Relaxed structures: P63/mmc LiNbO2(0001) on I-42m Zr3GeO8(101)

8 cells of LiNbO2(0001) on 2 of Zr3GeO8(101), with [01-10] along [010]; the film is strained by +0.1% and −0.1% in the plane and +0.1% along its normal. The learned potential PET-MAD placed the film on the substrate, for up to three pairs of terminations. DFT then relaxed up to 6 Å on each side of the interface, with the rest of the substrate held and the rest of the film rigid, and the same atoms of each slab alone.

The strained slab of P63/mmc LiNbO2(0001) alone (32 Li, 32 Nb and 64 O atoms), relaxed in r2SCAN+rVV10:
128
Lattice="5.0088 0 0 0 11.5923 0 0 0 33.6" pbc="T T F"
Li 2.176 1.801 6.794
Li 2.176 4.699 6.794
Li 2.176 7.598 6.794
Li 2.176 10.496 6.794
O 3.001 0.352 7.664
O 0.569 1.801 7.737
O 3.001 3.25 7.664
O 0.569 4.699 7.737
O 3.001 6.149 7.664
O 0.569 7.598 7.737
O 3.001 9.046 7.664
O 0.569 10.496 7.737
Nb 1.363 0.352 9.044
Nb 3.888 1.801 8.994
Nb 1.363 3.251 9.044
Nb 3.888 4.699 8.994
Nb 1.363 6.149 9.044
Nb 3.888 7.598 8.994
Nb 1.363 9.047 9.044
Nb 3.888 10.495 8.994
O 3.056 0.352 10.331
O 3.056 3.251 10.331
O 3.056 6.149 10.331
O 3.056 9.047 10.331
O 0.525 1.801 10.354
O 0.525 4.699 10.354
O 0.525 7.598 10.354
O 0.525 10.496 10.354
Li 4.703 0.352 11.618
Li 2.216 1.801 11.621
Li 4.703 3.25 11.618
Li 2.216 4.699 11.621
Li 4.703 6.148 11.618
Li 2.216 7.597 11.621
Li 4.703 9.046 11.618
Li 2.216 10.495 11.621
O 1.372 0.351 12.881
O 3.876 1.8 12.881
O 1.372 3.249 12.881
O 3.876 4.699 12.881
O 1.372 6.147 12.881
O 3.876 7.597 12.881
O 1.372 9.046 12.881
O 3.876 10.495 12.881
Nb 3.042 0.35 14.207
Nb 0.537 1.799 14.207
Nb 3.042 3.248 14.207
Nb 0.537 4.697 14.207
Nb 3.042 6.146 14.207
Nb 0.537 7.595 14.207
Nb 3.042 9.044 14.207
Nb 0.537 10.493 14.207
O 1.372 0.349 15.532
O 3.877 1.798 15.532
O 1.372 3.247 15.532
O 3.877 4.696 15.532
O 1.372 6.145 15.532
O 3.877 7.594 15.532
O 1.372 9.043 15.532
O 3.877 10.492 15.532
Li 4.71 0.35 16.801
Li 2.206 1.799 16.801
Li 4.71 3.248 16.801
Li 2.206 4.697 16.801
Li 4.71 6.146 16.801
Li 2.206 7.595 16.801
Li 4.71 9.044 16.801
Li 2.206 10.493 16.801
O 3.04 0.349 18.072
O 0.536 1.798 18.072
O 3.04 3.247 18.072
O 0.536 4.696 18.072
O 3.04 6.145 18.072
O 0.536 7.594 18.072
O 3.04 9.043 18.072
O 0.536 10.492 18.072
Nb 1.37 0.349 19.395
Nb 3.874 1.798 19.395
Nb 1.37 3.247 19.395
Nb 3.874 4.696 19.395
Nb 1.37 6.145 19.395
Nb 3.874 7.594 19.395
Nb 1.37 9.043 19.395
Nb 3.874 10.492 19.395
O 3.04 0.35 20.718
O 0.536 1.799 20.718
O 3.04 3.248 20.718
O 0.536 4.697 20.718
O 3.04 6.146 20.718
O 0.536 7.595 20.718
O 3.04 9.044 20.718
O 0.536 10.493 20.718
Li 4.695 0.349 21.985
Li 2.208 1.8 21.989
Li 4.695 3.247 21.985
Li 2.208 4.698 21.989
Li 4.695 6.145 21.985
Li 2.208 7.596 21.989
Li 4.695 9.043 21.985
Li 2.208 10.494 21.989
O 1.387 0.353 23.221
O 1.387 3.252 23.221
O 1.387 6.15 23.221
O 1.387 9.048 23.221
O 3.858 1.803 23.256
O 3.858 4.701 23.256
O 3.858 7.599 23.256
O 3.858 10.497 23.256
Nb 0.546 1.8 24.534
Nb 0.546 4.698 24.534
Nb 0.546 7.596 24.534
Nb 0.546 10.494 24.534
Nb 3.027 0.352 24.596
Nb 3.027 3.25 24.596
Nb 3.027 6.148 24.596
Nb 3.027 9.046 24.596
O 1.347 0.35 25.847
O 1.347 3.248 25.847
O 1.347 6.146 25.847
O 1.347 9.045 25.847
O 3.905 1.8 25.92
O 3.905 4.698 25.92
O 3.905 7.596 25.92
O 3.905 10.494 25.92
Li 4.752 0.353 26.755
Li 4.752 3.251 26.755
Li 4.752 6.149 26.755
Li 4.752 9.047 26.755

The interface (8 Ge, 32 Li, 32 Nb, 128 O and 24 Zr atoms), relaxed in r2SCAN+rVV10:
224
Lattice="5.0088 0 0 0 11.5923 0 0 0 51.84" pbc="T T F"
O 3.509 4.927 6.61
O 1.005 10.723 6.61
Zr 2.336 0.657 7.197
O 4.05 1.69 7.167
Zr 4.84 6.453 7.197
O 1.545 7.486 7.167
O 1.604 2.637 7.381
O 4.109 8.433 7.381
Ge 2.518 4.108 7.814
Ge 0.013 9.904 7.814
O 1.154 5.179 8.328
O 3.659 10.975 8.328
O 1.376 0.505 8.885
Zr 4.896 1.923 8.948
O 3.88 6.301 8.885
Zr 2.392 7.719 8.948
O 3.584 3.72 9.219
O 1.079 9.516 9.219
O 0.989 3.226 10.107
O 3.494 9.022 10.107
Zr 4.998 5.121 10.33
Zr 2.494 10.917 10.33
O 3.561 1.243 10.352
O 1.056 7.04 10.352
O 1.225 0.784 11.339
O 3.729 6.58 11.339
Zr 2.47 2.7 11.417
Zr 4.975 8.496 11.417
O 4.023 4.027 11.894
O 1.519 9.823 11.894
O 1.435 4.875 11.986
O 3.94 10.671 11.986
Ge 0 0.386 12.545
Ge 2.504 6.182 12.545
O 3.94 1.693 13.105
O 1.435 7.489 13.105
O 1.519 2.541 13.197
O 4.023 8.337 13.197
Zr 0 3.825 13.675
Zr 2.504 9.621 13.675
O 1.069 0.003 13.914
O 3.573 5.799 13.914
O 0.986 5.339 14.633
O 3.49 11.135 14.633
Zr 2.504 1.468 14.804
Zr 0 7.264 14.804
O 3.49 3.392 14.975
O 0.986 9.188 14.975
O 1.069 2.933 15.694
O 3.573 8.729 15.694
Zr 2.504 4.907 15.933
Zr 0 10.703 15.933
O 1.519 0.395 16.411
O 4.023 6.191 16.411
O 3.94 1.243 16.503
O 1.435 7.039 16.503
Ge 0 2.55 17.062
Ge 2.504 8.346 17.062
O 3.94 3.857 17.622
O 1.435 9.653 17.622
O 1.519 4.705 17.714
O 4.023 10.501 17.714
Zr 2.504 0.193 18.192
Zr 0 5.989 18.192
O 1.069 2.167 18.431
O 3.573 7.963 18.431
O 3.486 1.679 19.179
O 1.003 7.483 19.195
Zr 2.513 3.638 19.298
Zr 0.011 9.409 19.303
O 3.468 5.568 19.455
O 0.982 11.351 19.463
O 1.096 5.132 20.273
O 3.646 10.897 20.291
Zr 4.994 1.227 20.505
Zr 2.495 7.016 20.57
O 1.476 2.605 20.877
O 4.044 8.327 20.928
O 3.987 3.335 20.986
O 1.504 9.195 21.033
Ge 0.044 4.628 21.61
Ge 2.578 10.49 21.652
O 1.484 0.228 22.026
O 3.798 5.801 22.013
O 4.088 1.121 22.457
O 1.584 6.963 22.546
Zr 2.497 2.442 22.596
Zr 0.088 8.414 22.669
O 1.165 4.356 22.959
O 3.696 10.137 22.992
O 1.095 9.793 23.733
O 3.524 3.803 23.771
Zr 0.231 0.013 23.901
Zr 2.785 5.72 23.887
O 3.947 7.402 23.94
O 1.272 1.796 24.007
Li 0.281 3.448 24.544
Li 2.78 9.109 24.639
Li 2.838 2.757 25.246
Li 0.228 7.169 25.226
O 2.016 7.06 25.952
O 4.64 11.52 25.968
O 2.036 4.25 26.076
O 4.503 5.669 26.068
O 4.554 2.793 26.19
O 4.567 8.604 26.168
O 2.122 10.039 26.179
O 2.134 1.361 26.263
Nb 3.721 4.253 27.443
Nb 1.201 5.679 27.398
Nb 3.704 7.138 27.405
Nb 1.236 8.596 27.408
Nb 3.766 10.035 27.417
Nb 1.284 11.488 27.425
Nb 3.769 1.343 27.473
Nb 1.23 2.792 27.477
O 4.547 5.709 28.744
O 2.042 7.133 28.726
O 4.576 8.579 28.745
O 4.614 11.469 28.749
O 2.09 1.336 28.801
O 4.576 2.806 28.795
O 2.052 4.268 28.766
O 2.093 10.026 28.752
Li 0.424 1.337 30.042
Li 2.917 2.792 30.045
Li 0.401 4.25 30.035
Li 2.894 5.699 30.02
Li 0.396 7.147 30.01
Li 2.912 8.595 30.019
Li 0.413 10.038 30.019
Li 2.916 11.484 30.034
O 3.747 1.346 31.305
O 1.243 2.795 31.305
O 3.747 4.244 31.305
O 1.243 5.693 31.305
O 3.747 7.142 31.305
O 1.243 8.591 31.305
O 3.747 10.04 31.305
O 1.243 11.489 31.305
Nb 2.078 1.345 32.631
Nb 4.582 2.794 32.631
Nb 2.078 4.243 32.631
Nb 4.582 5.692 32.631
Nb 2.078 7.141 32.631
Nb 4.582 8.59 32.631
Nb 2.078 10.039 32.631
Nb 4.582 11.488 32.631
O 3.747 1.344 33.956
O 1.242 2.793 33.956
O 3.747 4.242 33.956
O 1.242 5.691 33.956
O 3.747 7.14 33.956
O 1.242 8.589 33.956
O 3.747 10.038 33.956
O 1.242 11.487 33.956
Li 0.409 1.345 35.225
Li 2.913 2.794 35.225
Li 0.409 4.243 35.225
Li 2.913 5.692 35.225
Li 0.409 7.141 35.225
Li 2.913 8.59 35.225
Li 0.409 10.039 35.225
Li 2.913 11.488 35.225
O 2.079 1.344 36.496
O 4.583 2.793 36.496
O 2.079 4.242 36.496
O 4.583 5.691 36.496
O 2.079 7.14 36.496
O 4.583 8.589 36.496
O 2.079 10.038 36.496
O 4.583 11.487 36.496
Nb 3.75 1.343 37.819
Nb 1.245 2.792 37.819
Nb 3.75 4.242 37.819
Nb 1.245 5.691 37.819
Nb 3.75 7.14 37.819
Nb 1.245 8.589 37.819
Nb 3.75 10.038 37.819
Nb 1.245 11.487 37.819
O 2.079 1.345 39.142
O 4.583 2.794 39.142
O 2.079 4.243 39.142
O 4.583 5.692 39.142
O 2.079 7.141 39.142
O 4.583 8.59 39.142
O 2.079 10.039 39.142
O 4.583 11.488 39.142
Li 0.424 1.344 40.409
Li 2.911 2.795 40.414
Li 0.424 4.242 40.409
Li 2.911 5.693 40.414
Li 0.424 7.14 40.409
Li 2.911 8.591 40.414
Li 0.424 10.038 40.409
Li 2.911 11.489 40.414
O 3.732 1.348 41.646
O 3.732 4.246 41.646
O 3.732 7.144 41.646
O 3.732 10.043 41.646
O 1.261 2.798 41.68
O 1.261 5.696 41.68
O 1.261 8.594 41.68
O 1.261 11.492 41.68
Nb 2.093 1.347 43.02
Nb 4.573 2.795 42.959
Nb 2.093 4.245 43.02
Nb 4.573 5.693 42.959
Nb 2.093 7.143 43.02
Nb 4.573 8.591 42.959
Nb 2.093 10.041 43.02
Nb 4.573 11.489 42.959
O 3.772 1.345 44.271
O 1.214 2.795 44.345
O 3.772 4.243 44.271
O 1.214 5.693 44.345
O 3.772 7.141 44.271
O 1.214 8.591 44.345
O 3.772 10.039 44.271
O 1.214 11.489 44.345
Li 0.367 1.348 45.179
Li 0.367 4.246 45.179
Li 0.367 7.144 45.179
Li 0.367 10.042 45.179

The interface (8 Ge, 32 Li, 32 Nb, 128 O and 24 Zr atoms), relaxed in r2SCAN+rVV10:
224
Lattice="5.0088 0 0 0 11.5923 0 0 0 53.76" pbc="T T F"
O 1.061 2.664 7.039
O 3.565 8.46 7.039
Ge 2.06 3.693 7.977
Ge 4.564 9.489 7.977
O 1.59 0.328 8.245
O 1.581 5.371 8.162
O 4.095 6.124 8.245
O 4.086 11.168 8.162
Zr 0.092 1.469 8.58
O 3.669 3.428 8.599
Zr 2.596 7.265 8.58
O 1.165 9.224 8.599
O 1.115 3.191 9.549
O 3.619 8.987 9.549
Zr 4.99 5.171 9.708
Zr 2.485 10.967 9.708
O 3.522 1.213 10.005
O 1.017 7.009 10.005
O 1.047 0.801 10.681
O 3.552 6.597 10.681
Zr 2.562 2.693 10.978
Zr 0.058 8.489 10.978
O 4.063 4.005 11.323
O 1.558 9.801 11.323
O 1.45 4.852 11.523
O 3.954 10.649 11.523
Ge 4.995 0.372 12.042
Ge 2.491 6.168 12.042
O 3.94 1.693 12.606
O 1.435 7.489 12.606
O 1.519 2.541 12.699
O 4.023 8.337 12.699
Zr 0 3.825 13.176
Zr 2.504 9.621 13.176
O 1.069 0.003 13.416
O 3.573 5.799 13.416
O 0.986 5.339 14.135
O 3.49 11.135 14.135
Zr 2.504 1.468 14.306
Zr 0 7.264 14.306
O 3.49 3.392 14.476
O 0.986 9.188 14.476
O 1.069 2.933 15.195
O 3.573 8.729 15.195
Zr 2.504 4.907 15.435
Zr 0 10.703 15.435
O 1.519 0.395 15.912
O 4.023 6.191 15.912
O 3.94 1.243 16.005
O 1.435 7.039 16.005
Ge 0 2.55 16.564
Ge 2.504 8.346 16.564
O 3.94 3.857 17.123
O 1.435 9.653 17.123
O 1.519 4.705 17.216
O 4.023 10.501 17.216
Zr 2.504 0.193 17.694
Zr 0 5.989 17.694
O 1.069 2.167 17.933
O 3.573 7.963 17.933
O 3.49 1.707 18.652
O 0.986 7.503 18.652
Zr 2.504 3.632 18.823
Zr 0 9.428 18.823
O 3.49 5.556 18.994
O 0.986 11.353 18.994
O 1.003 5.064 19.608
O 3.514 10.89 19.627
Zr 5.005 1.294 19.939
Zr 2.516 7.08 19.928
O 1.56 2.45 20.429
O 4.063 8.241 20.423
O 3.906 3.405 20.598
O 1.385 9.235 20.585
Ge 4.973 4.744 21.002
Ge 2.447 10.57 21.003
O 1.375 6.856 21.617
O 1.394 0.236 21.714
O 3.909 1.101 21.683
O 3.863 5.929 21.718
O 1.235 4.229 22.136
O 3.704 10.047 22.132
Zr 4.961 8.224 22.346
Zr 2.386 2.372 22.371
Zr 2.165 5.799 23.211
Zr 4.702 11.559 23.218
O 0.936 9.79 23.442
O 3.243 3.978 23.806
O 3.543 7.558 23.763
O 0.996 1.831 23.855
O 1.083 7.317 24.058
O 3.547 1.441 24.195
O 3.554 10.445 24.546
O 0.808 4.74 24.552
Zr 2.321 8.924 24.687
Zr 4.71 3.099 24.892
Li 4.919 6.427 25.13
Li 2.074 1.247 25.368
Li 2.181 4.314 25.629
Li 3.917 11.454 25.944
O 4.739 1.391 26.789
O 2.212 2.788 26.793
O 4.66 4.155 26.822
O 2.216 8.616 26.763
O 2.238 5.66 26.873
O 4.713 7.119 26.859
O 4.745 10.072 26.911
O 2.237 11.525 26.854
Nb 0.545 5.682 28.125
Nb 3.054 7.121 28.113
Nb 0.535 8.585 28.116
Nb 3.062 1.355 28.167
Nb 0.553 2.78 28.165
Nb 3.044 4.232 28.178
Nb 3.065 10.043 28.154
Nb 0.573 11.489 28.165
O 4.716 7.132 29.448
O 2.213 8.573 29.439
O 4.733 1.34 29.491
O 2.218 2.786 29.495
O 4.725 4.237 29.479
O 2.206 5.692 29.469
O 4.732 10.028 29.481
O 2.23 11.487 29.49
Li 1.365 4.236 30.75
Li 3.88 5.683 30.739
Li 1.375 7.125 30.723
Li 3.88 8.565 30.73
Li 1.371 10.009 30.739
Li 1.378 1.324 30.758
Li 3.883 2.777 30.758
Li 3.883 11.465 30.752
O 3.045 1.329 32.018
O 0.54 2.778 32.018
O 3.045 4.227 32.018
O 0.54 5.676 32.018
O 3.045 7.125 32.018
O 0.54 8.574 32.018
O 3.045 10.023 32.018
O 0.54 11.472 32.018
Nb 4.714 1.328 33.343
Nb 2.21 2.777 33.343
Nb 4.714 4.226 33.343
Nb 2.21 5.675 33.343
Nb 4.714 7.124 33.343
Nb 2.21 8.573 33.343
Nb 4.714 10.022 33.343
Nb 2.21 11.471 33.343
O 3.045 1.327 34.668
O 0.54 2.776 34.668
O 3.045 4.225 34.668
O 0.54 5.674 34.668
O 3.045 7.123 34.668
O 0.54 8.572 34.668
O 3.045 10.021 34.668
O 0.54 11.47 34.668
Li 1.374 1.327 35.937
Li 3.879 2.776 35.937
Li 1.374 4.225 35.937
Li 3.879 5.674 35.937
Li 1.374 7.124 35.937
Li 3.879 8.572 35.937
Li 1.374 10.022 35.937
Li 3.879 11.471 35.937
O 4.713 1.327 37.208
O 2.208 2.776 37.208
O 4.713 4.225 37.208
O 2.208 5.674 37.208
O 4.713 7.123 37.208
O 2.208 8.572 37.208
O 4.713 10.021 37.208
O 2.208 11.47 37.208
Nb 3.042 1.326 38.531
Nb 0.538 2.775 38.531
Nb 3.042 4.224 38.531
Nb 0.538 5.673 38.531
Nb 3.042 7.122 38.531
Nb 0.538 8.571 38.531
Nb 3.042 10.02 38.531
Nb 0.538 11.469 38.531
O 4.713 1.327 39.855
O 2.208 2.776 39.855
O 4.713 4.225 39.855
O 2.208 5.675 39.855
O 4.713 7.124 39.855
O 2.208 8.573 39.855
O 4.713 10.022 39.855
O 2.208 11.471 39.855
Li 1.359 1.327 41.121
Li 3.881 2.777 41.126
Li 1.359 4.225 41.121
Li 3.881 5.675 41.126
Li 1.359 7.123 41.121
Li 3.881 8.574 41.126
Li 1.359 10.021 41.121
Li 3.881 11.472 41.126
O 3.06 1.331 42.358
O 0.522 2.78 42.392
O 3.06 4.229 42.358
O 0.522 5.678 42.392
O 3.06 7.127 42.358
O 0.522 8.576 42.392
O 3.06 10.025 42.358
O 0.522 11.475 42.392
Nb 4.699 1.329 43.733
Nb 2.219 2.778 43.671
Nb 4.699 4.227 43.733
Nb 2.219 5.676 43.671
Nb 4.699 7.126 43.733
Nb 2.219 8.574 43.671
Nb 4.699 10.024 43.733
Nb 2.219 11.472 43.671
O 3.02 1.328 44.983
O 3.02 4.226 44.983
O 3.02 7.124 44.983
O 3.02 10.022 44.983
O 0.569 2.778 45.057
O 0.569 5.676 45.057
O 0.569 8.574 45.057
O 0.569 11.472 45.057
Li 1.416 1.331 45.892
Li 1.416 4.229 45.892
Li 1.416 7.127 45.892
Li 1.416 10.025 45.892
